Relaxed structures from a DFT study of a proton bound to N at the 180° domain wall on (21-30) in wurtzite AlN

They can include metastable forms and reference structures, such as a clean host or a free molecule. Learned potentials proposed many of the starting structures, and made any amorphous part.

The defect with the wall at one place (Al108HN108, charge +1), relaxed in r2SCAN+rVV10:
217
Lattice="9.9454 0 0 0 8.2116 0 -0.0002 2.931 27.5021" pbc="T T T"
N 2.646 0.24 0.375
N 7.619 0.24 0.374
Al 4.561 0.252 0.38
Al 9.533 0.251 0.379
N 0.158 1.983 0.716
Al 2.074 1.97 0.717
N 5.132 1.983 0.716
Al 7.047 1.97 0.717
N 2.642 5.527 1.398
Al 4.562 5.53 1.404
N 7.615 5.527 1.397
Al 9.535 5.529 1.403
N 0.172 7.279 1.712
Al 2.058 7.273 1.7
N 5.145 7.279 1.712
Al 7.031 7.272 1.7
N 2.655 2.591 2.391
Al 4.546 2.589 2.382
N 7.628 2.591 2.39
Al 9.518 2.589 2.382
N 0.169 4.342 2.731
Al 2.061 4.347 2.72
N 5.142 4.342 2.731
Al 7.033 4.347 2.719
N 2.65 7.868 3.403
Al 4.547 7.87 3.402
N 7.623 7.868 3.403
Al 9.519 7.87 3.402
N 0.164 1.416 3.745
Al 2.062 1.414 3.739
N 5.137 1.416 3.744
Al 7.034 1.414 3.739
N 2.65 4.933 4.422
Al 4.546 4.933 4.418
N 7.623 4.933 4.422
Al 9.519 4.933 4.418
Al 2.062 6.694 4.749
Al 7.035 6.694 4.749
N 0.163 6.693 4.76
N 5.136 6.693 4.758
N 2.649 2.003 5.438
Al 4.547 2.002 5.429
N 7.622 2.002 5.438
Al 9.519 2.002 5.429
N 0.162 3.761 5.779
Al 2.06 3.762 5.768
N 5.135 3.761 5.778
Al 7.032 3.762 5.767
Al 4.545 7.282 6.442
Al 9.518 7.282 6.442
N 2.647 7.282 6.453
N 7.621 7.281 6.453
N 0.161 0.83 6.794
Al 2.059 0.83 6.782
N 5.133 0.829 6.793
Al 7.03 0.829 6.781
N 2.645 4.35 7.472
Al 4.543 4.349 7.459
N 7.619 4.35 7.471
Al 9.515 4.349 7.459
N 0.161 6.108 7.811
Al 2.058 6.109 7.795
N 5.132 6.109 7.808
Al 7.029 6.109 7.795
N 2.644 1.419 8.487
Al 4.542 1.417 8.474
N 7.617 1.417 8.486
Al 9.513 1.42 8.472
N 0.156 3.179 8.831
Al 2.055 3.177 8.813
N 5.128 3.176 8.825
Al 7.024 3.175 8.809
N 2.64 6.699 9.502
Al 4.539 6.699 9.486
N 7.619 6.696 9.503
Al 9.515 6.702 9.482
N 0.156 8.461 9.844
Al 2.055 8.459 9.828
N 5.128 8.455 9.841
Al 7.025 8.457 9.828
N 2.635 3.765 10.521
Al 4.535 3.762 10.505
N 7.61 3.765 10.518
Al 9.5 3.768 10.501
Al 2.066 5.53 10.843
Al 7.01 5.521 10.833
N 0.154 5.53 10.879
N 5.12 5.522 10.852
N 2.637 9.041 11.536
Al 4.536 9.04 11.524
N 7.618 9.046 11.534
Al 9.514 9.063 11.516
N 0.155 2.616 11.893
Al 2.067 2.586 11.864
N 5.121 2.59 11.868
Al 7.01 2.588 11.851
Al 4.552 6.116 12.536
N 7.586 6.114 12.545
Al 9.435 6.23 12.478
N 2.648 6.107 12.554
H 0.503 4.581 12.865
N 0.156 7.898 12.89
Al 2.061 7.869 12.885
N 5.121 7.872 12.889
Al 7.005 7.883 12.883
Al 9.442 3.047 13.597
N 2.656 3.174 13.568
Al 4.553 3.156 13.568
N 7.595 3.167 13.567
N 0.203 4.897 13.804
Al 2.209 4.94 13.94
N 5.118 4.928 13.905
Al 7.005 4.929 13.899
N 2.655 8.445 14.581
Al 4.541 8.449 14.595
N 7.629 8.447 14.577
Al 9.511 8.447 14.603
N 0.16 1.972 14.916
Al 2.089 1.983 14.899
N 5.115 1.984 14.903
Al 7.021 1.973 14.902
N 7.65 5.523 15.545
N 2.652 5.533 15.606
Al 4.575 5.542 15.599
Al 9.542 5.544 15.592
N 0.175 7.254 15.897
Al 2.09 7.27 15.925
N 5.142 7.27 15.915
Al 7.053 7.258 15.912
Al 0.275 2.583 16.696
N 2.184 2.579 16.67
Al 5.232 2.589 16.69
N 7.15 2.577 16.665
Al 2.761 4.304 17.036
N 4.673 4.324 17.011
Al 7.724 4.304 17.008
N 9.651 4.322 16.982
Al 0.263 7.863 17.707
N 2.18 7.866 17.69
Al 5.243 7.867 17.708
N 7.164 7.86 17.681
Al 2.769 9.609 18.011
N 4.654 9.614 18.007
Al 7.737 9.609 18.003
N 9.625 9.612 18.002
Al 0.282 4.926 18.684
N 2.17 4.928 18.684
Al 5.257 4.928 18.691
N 7.149 4.927 18.669
Al 2.765 6.685 19.026
N 4.657 6.68 19.019
Al 7.737 6.684 19.023
N 9.628 6.676 19.015
Al 0.277 10.203 19.711
N 2.173 10.205 19.694
Al 5.25 10.206 19.712
N 7.146 10.203 19.69
Al 7.734 3.749 20.04
Al 2.762 3.75 20.048
N 4.66 3.753 20.033
N 9.631 3.752 20.024
Al 0.275 7.269 20.723
N 2.171 7.27 20.711
Al 5.247 7.27 20.725
N 7.144 7.268 20.707
N 4.657 9.029 21.05
N 9.63 9.028 21.047
Al 2.759 9.03 21.058
Al 7.731 9.029 21.055
Al 0.272 4.338 21.732
N 2.169 4.339 21.726
Al 5.245 4.338 21.736
N 7.143 4.338 21.721
Al 2.758 6.098 22.074
N 4.656 6.097 22.066
Al 7.731 6.097 22.071
N 9.628 6.096 22.063
N 2.169 9.618 22.744
N 7.142 9.617 22.742
Al 0.27 9.616 22.752
Al 5.243 9.617 22.753
Al 2.758 3.166 23.085
N 4.655 3.166 23.08
Al 7.731 3.166 23.082
N 9.627 3.166 23.077
Al 0.27 6.685 23.763
N 2.168 6.683 23.759
Al 5.243 6.685 23.764
N 7.141 6.683 23.757
Al 2.758 8.441 24.1
N 4.655 8.443 24.1
Al 7.731 8.441 24.099
N 9.627 8.442 24.099
Al 0.272 3.752 24.781
N 2.163 3.757 24.772
Al 5.245 3.752 24.783
N 7.136 3.757 24.77
Al 2.759 5.51 25.12
N 4.65 5.508 25.112
Al 7.732 5.51 25.119
N 9.622 5.508 25.111
Al 0.274 9.038 25.801
N 2.16 9.032 25.79
Al 5.247 9.038 25.802
N 7.133 9.032 25.789
Al 2.743 10.781 26.099
N 4.663 10.784 26.105
Al 7.716 10.781 26.097
N 9.636 10.784 26.103
Al 0.258 6.128 26.785
N 2.174 6.116 26.787
Al 5.231 6.129 26.785
N 7.147 6.116 26.786
Al 2.744 7.847 27.122
Al 7.717 7.847 27.121
N 4.659 7.859 27.127
N 9.632 7.859 27.127

The defect with the wall at one place (Al108HN108, charge +1), relaxed in r2SCAN+rVV10:
217
Lattice="9.9454 0 0 0 8.2116 0 -0.0002 2.931 27.5021" pbc="T T T"
N 2.644 0.24 0.376
N 7.617 0.24 0.376
Al 4.558 0.252 0.381
Al 9.531 0.251 0.381
N 0.157 1.983 0.714
Al 2.072 1.971 0.716
N 5.13 1.983 0.714
Al 7.045 1.971 0.717
N 2.641 5.525 1.398
Al 4.562 5.528 1.404
N 7.614 5.525 1.398
Al 9.534 5.528 1.404
N 0.172 7.277 1.711
Al 2.058 7.271 1.701
N 5.145 7.277 1.711
Al 7.031 7.271 1.702
N 2.656 2.587 2.39
Al 4.547 2.586 2.382
N 7.629 2.587 2.39
Al 9.519 2.585 2.382
N 0.171 4.338 2.729
Al 2.062 4.343 2.719
N 5.144 4.339 2.729
Al 7.035 4.343 2.72
N 2.653 7.862 3.402
Al 4.55 7.864 3.402
N 7.626 7.862 3.404
Al 9.522 7.864 3.403
N 0.167 1.41 3.742
Al 2.065 1.408 3.738
N 5.14 1.411 3.742
Al 7.038 1.408 3.739
N 2.654 4.926 4.42
Al 4.551 4.926 4.417
N 7.627 4.925 4.422
Al 9.523 4.925 4.417
Al 2.067 6.686 4.748
N 0.168 6.685 4.759
N 5.141 6.686 4.757
Al 7.04 6.686 4.75
N 2.655 1.993 5.436
Al 4.553 1.994 5.428
N 7.628 1.993 5.438
Al 9.525 1.992 5.429
N 0.169 3.751 5.774
Al 2.067 3.752 5.765
N 5.142 3.752 5.775
Al 7.039 3.752 5.766
Al 4.553 7.271 6.443
Al 9.526 7.269 6.446
N 2.655 7.271 6.451
N 7.629 7.269 6.455
N 0.169 0.816 6.79
Al 2.067 0.818 6.779
N 5.142 0.819 6.79
Al 7.039 0.817 6.781
N 2.656 4.338 7.467
Al 4.553 4.338 7.457
N 7.628 4.336 7.469
Al 9.524 4.334 7.456
N 0.169 6.091 7.813
Al 2.068 6.096 7.792
N 5.143 6.097 7.806
Al 7.04 6.095 7.798
N 2.654 1.405 8.483
Al 4.552 1.405 8.472
N 7.628 1.402 8.486
Al 9.525 1.4 8.471
N 0.169 3.161 8.82
Al 2.067 3.163 8.807
N 5.14 3.165 8.822
Al 7.036 3.162 8.808
N 2.654 6.683 9.497
Al 4.554 6.684 9.486
N 7.631 6.678 9.508
Al 9.526 6.675 9.492
N 0.17 8.431 9.836
Al 2.068 8.442 9.822
N 5.139 8.442 9.838
Al 7.036 8.439 9.826
N 7.626 3.747 10.516
Al 9.519 3.742 10.494
N 2.651 3.755 10.513
Al 4.55 3.754 10.501
Al 2.07 5.511 10.834
Al 7.041 5.505 10.847
N 0.168 5.498 10.886
N 5.146 5.512 10.855
N 2.649 9.033 11.527
Al 4.548 9.029 11.518
N 7.627 9.025 11.533
Al 9.521 9.009 11.508
N 0.165 2.56 11.85
Al 7.016 2.571 11.846
Al 2.069 2.579 11.853
N 5.13 2.577 11.864
N 2.661 6.121 12.527
Al 4.565 6.114 12.53
Al 9.516 6.117 12.537
N 7.64 6.087 12.57
N 0.164 7.847 12.902
Al 2.066 7.874 12.876
N 5.141 7.866 12.887
Al 7.034 7.864 12.884
Al 9.452 3.071 13.491
N 2.654 3.169 13.555
Al 4.555 3.159 13.553
N 7.596 3.167 13.555
Al 2.208 4.949 13.869
N 5.113 4.932 13.904
Al 7.005 4.925 13.904
N 0.204 4.867 13.974
N 2.646 8.458 14.572
Al 4.538 8.453 14.58
N 7.623 8.461 14.578
Al 9.511 8.464 14.588
H 0.474 4.273 14.777
N 0.16 2.021 14.903
Al 2.064 1.998 14.919
N 5.129 1.997 14.918
Al 7.012 1.996 14.931
N 2.656 5.527 15.589
Al 4.546 5.534 15.617
N 7.591 5.533 15.6
Al 9.426 5.631 15.734
N 0.153 7.311 15.921
Al 2.081 7.281 15.911
N 5.106 7.283 15.914
Al 7.01 7.294 15.908
N 2.629 2.607 16.587
Al 4.548 2.616 16.595
N 7.608 2.61 16.588
Al 9.516 2.62 16.599
Al 2.089 4.343 16.939
N 5.113 4.349 16.936
Al 7.018 4.33 16.943
N 0.157 4.365 16.905
Al 0.266 7.905 17.715
N 2.174 7.874 17.683
Al 5.218 7.889 17.705
N 7.135 7.876 17.68
Al 2.741 9.607 18.038
N 4.653 9.622 18.023
Al 7.707 9.605 18.037
N 9.627 9.63 18.023
N 2.172 4.947 18.702
N 7.143 4.948 18.701
Al 0.259 4.953 18.726
Al 5.221 4.952 18.729
Al 2.756 6.695 19.025
N 4.64 6.7 19.022
Al 7.723 6.696 19.02
N 9.613 6.701 19.01
Al 0.267 10.225 19.707
N 2.156 10.223 19.698
Al 5.238 10.222 19.705
N 7.129 10.223 19.697
Al 2.753 3.765 20.042
N 4.642 3.763 20.038
Al 7.723 3.768 20.039
N 9.615 3.767 20.031
Al 0.263 7.289 20.725
N 2.159 7.286 20.709
Al 5.238 7.289 20.727
N 7.135 7.286 20.708
N 9.619 9.047 21.048
Al 2.75 9.043 21.062
N 4.647 9.046 21.05
Al 7.721 9.044 21.061
N 2.159 4.35 21.726
Al 5.237 4.35 21.741
N 7.133 4.349 21.726
Al 0.264 4.351 21.74
Al 2.748 6.109 22.072
N 4.647 6.109 22.064
Al 7.72 6.11 22.071
N 9.619 6.11 22.061
N 2.16 9.629 22.745
N 7.133 9.629 22.745
Al 0.262 9.628 22.754
Al 5.234 9.629 22.755
Al 2.75 3.177 23.086
N 4.647 3.177 23.082
Al 7.723 3.177 23.085
N 9.619 3.177 23.08
Al 0.263 6.694 23.764
N 2.161 6.691 23.758
Al 5.236 6.694 23.765
N 7.134 6.691 23.758
Al 2.752 8.449 24.1
Al 7.724 8.449 24.1
N 4.648 8.451 24.099
N 9.62 8.451 24.098
Al 0.266 3.759 24.784
N 2.157 3.764 24.773
Al 5.239 3.759 24.785
N 7.13 3.763 24.773
Al 2.754 5.517 25.12
N 4.645 5.515 25.111
Al 7.727 5.517 25.12
N 9.617 5.515 25.11
Al 0.27 9.043 25.802
N 2.156 9.036 25.791
Al 5.242 9.043 25.802
N 7.128 9.036 25.791
Al 2.739 10.786 26.099
N 4.659 10.788 26.104
Al 7.712 10.786 26.099
N 9.632 10.788 26.103
Al 0.255 6.131 26.786
N 2.17 6.119 26.787
Al 5.229 6.131 26.786
N 7.143 6.119 26.787
Al 2.742 7.85 27.122
N 4.656 7.862 27.126
Al 7.715 7.85 27.122
N 9.629 7.862 27.125
